Relaxed crystal structures

Y36Ir12CO12 (P1), no spin, relaxed in r2SCAN:
{"group": "P1", "cell": {"a": 11.186, "b": 12.23, "c": 9.009, "alpha": 89.79, "beta": 89.91, "gamma": 90}, "sites": [["Y", "1a", 0, 0.0631, 0.255], ["Y", "1a", 0.3284, 0.0613, 0.2544], ["Y", "1a", 0.6626, 0.0533, 0.2519], ["Y", "1a", -0.004, 0.9241, 0.75], ["Y", "1a", 0.3303, 0.9301, 0.7556], ["Y", "1a", 0.662, 0.9288, 0.7569], ["Y", "1a", 0.1641, 0.5557, 0.2599], ["Y", "1a", 0.4989, 0.553, 0.2581], ["Y", "1a", 0.8278, 0.5543, 0.2588], ["Y", "1a", 0.1639, 0.428, 0.7588], ["Y", "1a", 0.4979, 0.4279, 0.7605], ["Y", "1a", 0.8287, 0.4294, 0.7598], ["Y", "1a", -0.0051, 0.3567, 0.077], ["Y", "1a", 0.3318, 0.3554, 0.074], ["Y", "1a", 0.6644, 0.355, 0.0732], ["Y", "1a", -0.0052, 0.3567, 0.4472], ["Y", "1a", 0.3324, 0.356, 0.4471], ["Y", "1a", 0.6636, 0.3568, 0.4482], ["Y", "1a", -0.0049, 0.6264, 0.5742], ["Y", "1a", 0.3329, 0.6251, 0.5739], ["Y", "1a", 0.6627, 0.629, 0.5725], ["Y", "1a", -0.0017, 0.6268, 0.9413], ["Y", "1a", 0.3296, 0.6278, 0.9442], ["Y", "1a", 0.6629, 0.6288, 0.945], ["Y", "1a", 0.1565, 0.86, 0.0733], ["Y", "1a", 0.4952, 0.8555, 0.0696], ["Y", "1a", 0.8363, 0.8555, 0.0672], ["Y", "1a", 0.1668, 0.8442, 0.4387], ["Y", "1a", 0.4967, 0.8555, 0.4426], ["Y", "1a", 0.8308, 0.8547, 0.4415], ["Y", "1a", 0.1632, 0.1311, 0.5658], ["Y", "1a", 0.4972, 0.127, 0.5672], ["Y", "1a", 0.8293, 0.1267, 0.5642], ["Y", "1a", 0.157, 0.1309, 0.9347], ["Y", "1a", 0.4971, 0.129, 0.9396], ["Y", "1a", 0.8353, 0.1282, 0.9385], ["Ir", "1a", -0.0085, 0.7219, 0.2624], ["Ir", "1a", 0.3376, 0.7232, 0.262], ["Ir", "1a", 0.6622, 0.7336, 0.257], ["Ir", "1a", -0.0041, 0.254, 0.7474], ["Ir", "1a", 0.3304, 0.2497, 0.7504], ["Ir", "1a", 0.663, 0.2518, 0.7534], ["Ir", "1a", 0.1658, 0.25, 0.2616], ["Ir", "1a", 0.5012, 0.2354, 0.2577], ["Ir", "1a", 0.8244, 0.2369, 0.2625], ["Ir", "1a", 0.1675, 0.748, 0.7537], ["Ir", "1a", 0.4971, 0.7521, 0.7595], ["Ir", "1a", 0.8257, 0.7484, 0.7548], ["C", "1a", -0.006, -0.0082, 0.0014], ["O", "1a", 0.3331, -0.0077, 0.0061], ["O", "1a", 0.655, -0.007, 0.0045], ["O", "1a", -0.021, -0.0064, 0.5053], ["O", "1a", 0.3455, -0.0072, 0.5063], ["O", "1a", 0.6597, -0.0083, 0.5039], ["O", "1a", 0.1631, 0.4953, 0.0064], ["O", "1a", 0.4999, 0.4911, 0.0079], ["O", "1a", 0.827, 0.4909, 0.0085], ["O", "1a", 0.1668, 0.4944, 0.5117], ["O", "1a", 0.4991, 0.4923, 0.5104], ["O", "1a", 0.8261, 0.4929, 0.5103], ["O", "1a", 0.1654, 0.967, 0.2701]]}

Y36Ir12CO12 (Pmm2), no spin, relaxed in r2SCAN:
{"group": "Pmm2", "cell": {"a": 9.014, "b": 11.168, "c": 12.198}, "sites": [["Y", "1a", 0, 0, 0.072], ["Y", "2g", 0, 0.335, 0.0735], ["Y", "1c", 0.5, 0, 0.9472], ["Y", "2h", 0.5, 0.3325, 0.9449], ["Y", "2g", 0, 0.1746, 0.5639], ["Y", "1b", 0, 0.5, 0.5722], ["Y", "2h", 0.5, 0.1697, 0.4436], ["Y", "1d", 0.5, 0.5, 0.4469], ["Y", "2e", 0.1842, 0, 0.3735], ["Y", "4i", 0.1866, 0.335, 0.3709], ["Y", "2e", 0.3138, 0, 0.6428], ["Y", "4i", 0.3148, 0.3313, 0.6462], ["Y", "4i", 0.1841, 0.168, 0.8749], ["Y", "2f", 0.1851, 0.5, 0.8719], ["Y", "4i", 0.3152, 0.1644, 0.1473], ["Y", "2f", 0.3153, 0.5, 0.1441], ["Ir", "1a", 0, 0, 0.7172], ["Ir", "2g", 0, 0.3338, 0.7521], ["Ir", "1c", 0.5, 0, 0.2736], ["Ir", "2h", 0.5, 0.3361, 0.2662], ["Ir", "2g", 0, 0.1676, 0.2521], ["Ir", "1b", 0, 0.5, 0.2481], ["Ir", "2h", 0.5, 0.1641, 0.7694], ["Ir", "1d", 0.5, 0.5, 0.7672], ["O", "2e", 0.2597, 0, 0.0195], ["O", "4i", 0.2497, 0.3304, 0.0079], ["O", "4i", 0.2518, 0.177, 0.5061], ["O", "2f", 0.2495, 0.5, 0.5076], ["C", "1a", 0, 0, 0.8766]]}

Y36Ir12O11 (P2/m), no spin, relaxed in r2SCAN:
{"group": "P2/m", "cell": {"a": 9.016, "b": 11.216, "c": 12.122, "beta": 89.65}, "sites": [["Y", "2m", 0.255, 0, 0.0701], ["Y", "4o", 0.2506, 0.3341, 0.0638], ["Y", "4o", 0.2494, 0.1654, 0.5637], ["Y", "2n", 0.2508, 0.5, 0.5627], ["Y", "2m", 0.0654, 0, 0.3621], ["Y", "4o", 0.0656, 0.3343, 0.365], ["Y", "2m", 0.436, 0, 0.3631], ["Y", "4o", 0.4364, 0.3336, 0.3636], ["Y", "4o", 0.0661, 0.175, 0.8597], ["Y", "2n", 0.0655, 0.5, 0.8636], ["Y", "4o", 0.4344, 0.1673, 0.864], ["Y", "2n", 0.4368, 0.5, 0.8635], ["Ir", "2m", 0.2444, 0, 0.7449], ["Ir", "4o", 0.2528, 0.3344, 0.7407], ["Ir", "4o", 0.2521, 0.1689, 0.2425], ["Ir", "2n", 0.251, 0.5, 0.2422], ["O", "2i", 0, 0.3407, 0], ["O", "1d", 0.5, 0, 0], ["O", "2j", 0.5, 0.3327, 0], ["O", "2k", 0, 0.1667, 0.5], ["O", "1f", 0, 0.5, 0.5], ["O", "2l", 0.5, 0.1627, 0.5], ["O", "1h", 0.5, 0.5, 0.5]]}

Y36Ir12CO11 (P2/m), no spin, relaxed in r2SCAN:
{"group": "P2/m", "cell": {"a": 9.017, "b": 11.149, "c": 12.173, "beta": 89.31}, "sites": [["Y", "2m", 0.2514, 0, 0.0675], ["Y", "4o", 0.2474, 0.334, 0.063], ["Y", "4o", 0.2495, 0.1673, 0.5634], ["Y", "2n", 0.2488, 0.5, 0.5635], ["Y", "2m", 0.07, 0, 0.3644], ["Y", "4o", 0.0666, 0.3333, 0.3633], ["Y", "2m", 0.4388, 0, 0.3641], ["Y", "4o", 0.4384, 0.334, 0.3641], ["Y", "4o", 0.0672, 0.1609, 0.8635], ["Y", "2n", 0.0674, 0.5, 0.8631], ["Y", "4o", 0.4398, 0.1674, 0.8641], ["Y", "2n", 0.4387, 0.5, 0.8646], ["Ir", "2m", 0.2584, 0, 0.7376], ["Ir", "4o", 0.2561, 0.3341, 0.7413], ["Ir", "4o", 0.2557, 0.1699, 0.2445], ["Ir", "2n", 0.2516, 0.5, 0.2413], ["O", "2i", 0, 0.3403, 0], ["O", "1d", 0.5, 0, 0], ["O", "2j", 0.5, 0.3354, 0], ["O", "2k", 0, 0.1672, 0.5], ["O", "1f", 0, 0.5, 0.5], ["O", "2l", 0.5, 0.1686, 0.5], ["O", "1h", 0.5, 0.5, 0.5], ["C", "1a", 0, 0, 0]]}
